Relaxed surfaces of CuBe2GaS4 (I-4)

Miller indices refer to the conventional cell with roughly a = 5.1 Å, c = 10.1 Å. A slab's termination, or an adsorbate's site, needn't be the most stable one. Unless it was free, the lattice is the bulk crystal's, which may come from another functional.

A (102) slab (12 Be, 6 Cu, 6 Ga and 24 S atoms), relaxed in r2SCAN with the first 16 atoms held:
48
Lattice="5.0866 0 0 0 14.3381 0 0 0 23.3004" pbc="T T F"
Ga 2.543 1.731 10.745
S 3.815 3.632 10.654
Be 2.543 5.315 10.745
S 3.674 7.099 10.737
Be 2.543 8.9 10.745
Cu 2.543 12.484 10.745
S 3.956 14.268 10.737
S 3.815 10.6 10.854
S 1.272 8.996 12.447
Cu 0 3.511 12.538
S 1.413 5.294 12.529
Ga 0 7.095 12.538
Be 0 10.68 12.538
S 1.13 12.464 12.529
Be 0 14.264 12.538
S 1.271 1.627 12.646
S 3.741 7.327 6.815
S 4.077 3.58 7.062
S 3.737 10.71 7.131
S 3.894 14.147 7.157
Cu 2.919 1.756 7.561
Ga 2.991 5.405 7.609
Be 2.841 8.948 7.588
Be 2.869 12.532 7.648
Cu 4.933 7.09 8.786
S 1.144 1.734 8.923
Be 0.006 3.492 8.884
S 1.257 12.612 8.887
Be 5.024 14.31 8.854
S 1.363 8.857 8.97
Ga 0.021 10.722 8.956
S 1.252 5.275 9.055
S 3.804 0.008 14.258
S 3.617 3.505 14.296
Be 2.574 5.347 14.337
S 3.922 10.615 14.3
Be 2.507 1.645 14.385
S 3.806 7.046 14.419
Ga 2.514 12.448 14.403
Cu 2.391 8.886 14.488
Ga 0.353 3.52 15.566
Be 0.319 7.176 15.693
Be 0.357 10.564 15.717
Cu 0.36 14.165 15.747
S 1.366 5.441 16.078
S 1.432 1.72 16.186
S 1.338 12.253 16.305
S 1.113 8.837 16.377

A (110) slab (12 Be, 6 Cu, 6 Ga and 24 S atoms), relaxed in r2SCAN:
48
Lattice="7.1936 0 0 0 10.1037 0 0 0 24.9304" pbc="T T F"
S 3.583 0.985 6.842
S 6.973 6.179 6.909
Be 6.273 7.665 7.784
Ga 3.39 2.707 8.039
S 1.922 8.77 8.637
Be 3.515 10.057 8.626
Be 7.094 5.25 8.654
S 5.506 3.739 8.774
S 1.608 3.812 8.96
S 5.274 8.859 8.956
Cu 0.071 9.814 9.182
Cu 3.6 4.811 9.254
S 3.488 1.303 10.466
S 7.096 6.33 10.532
Ga 1.785 7.67 10.568
Be 1.78 2.605 10.7
Ga 5.405 2.564 10.718
Be 5.422 7.628 10.663
S 0.109 1.3 10.756
S 3.697 6.391 10.802
S 5.497 8.913 12.34
S 1.898 3.841 12.404
Be 0.016 0.049 12.453
Cu 3.59 0.05 12.463
Cu 0.007 5.102 12.467
Be 3.581 5.101 12.477
S 1.699 8.893 12.526
S 5.293 3.861 12.591
S 7.093 1.339 14.128
S 3.487 6.352 14.174
Ga 5.386 7.616 14.213
Be 1.817 7.657 14.23
Be 5.368 2.576 14.267
S 3.695 1.278 14.398
Ga 1.812 2.618 14.362
S 0.109 6.355 14.465
Cu 3.526 4.762 15.748
Cu 7.191 9.863 15.677
S 5.517 3.808 15.974
S 1.989 8.863 15.971
S 5.284 8.791 16.157
Be 3.696 0.198 16.276
S 1.675 3.718 16.293
Be 0.082 5.005 16.304
Ga 0.207 7.759 16.892
Be 4.518 2.613 17.147
S 3.817 1.127 18.021
S 0.014 6.037 18.089

A (103) slab (8 Be, 4 Cu, 4 Ga and 16 S atoms), relaxed in r2SCAN with the first 12 atoms held:
32
Lattice="5.0866 0 0 -2.5433 9.1508 0 0 0 25.0316" pbc="T T F"
S 1.272 1.156 10.522
Be 0 2.789 10.941
S 1.13 4.54 11.282
Be 0 6.304 11.643
S 1.271 7.95 12.082
Cu 2.543 0.668 12.345
S 3.956 2.419 12.686
Ga 2.543 4.183 13.047
S -1.271 6.066 13.33
Be 2.543 7.699 13.749
S 1.13 0.299 14.09
Be 0 2.063 14.451
S 1.546 1.73 7.005
S 1.185 5.464 7.514
Ga 0.472 3.39 7.838
S 1.188 8.733 8.403
Be 0.279 6.927 8.532
Be 2.553 1.333 8.717
S 3.815 3.053 9.285
Cu 2.434 4.9 9.367
S -1.19 6.624 9.918
Ga 2.527 8.47 10.184
S 1.232 3.755 14.907
Cu -0.169 5.568 15.31
S 1.397 7.299 15.504
Ga -0.04 9.069 15.886
S 3.763 1.875 16.151
Be 2.789 3.711 16.211
Be 2.932 6.96 16.872
S -1.416 5.149 17.201
Cu 0.072 0.855 17.381
S -1.088 8.463 17.823

A (101) slab (6 Be, 3 Cu, 3 Ga and 12 S atoms), relaxed in r2SCAN with the first 8 atoms held:
24
Lattice="5.0866 0 0 -2.5433 5.656 0 0 0 27.1969" pbc="T T F"
Cu 2.543 3.369 11.613
S 3.815 1.616 12.313
Be 0 5.625 12.749
S 1.13 3.914 13.311
Be 0 2.225 13.885
S 1.272 0.6 14.332
Ga 2.543 4.481 15.021
S -1.13 2.77 15.584
S -1.075 3.793 7.556
Cu 2.562 5.308 7.712
Be 2.84 2.542 8.59
S 3.592 0.639 8.79
Be -0.085 4.527 9.256
S 1.239 2.928 9.778
Ga 0.023 1.105 10.534
S -1.127 5.046 11.01
Cu 2.535 1.093 16.2
S 1.288 4.988 16.823
Be 0.013 3.389 17.347
S 1.076 1.624 17.851
Be 2.51 5.532 18.54
S -1.214 3.968 18.927
Ga 2.913 1.975 19.126
S 3.891 0.361 20.138
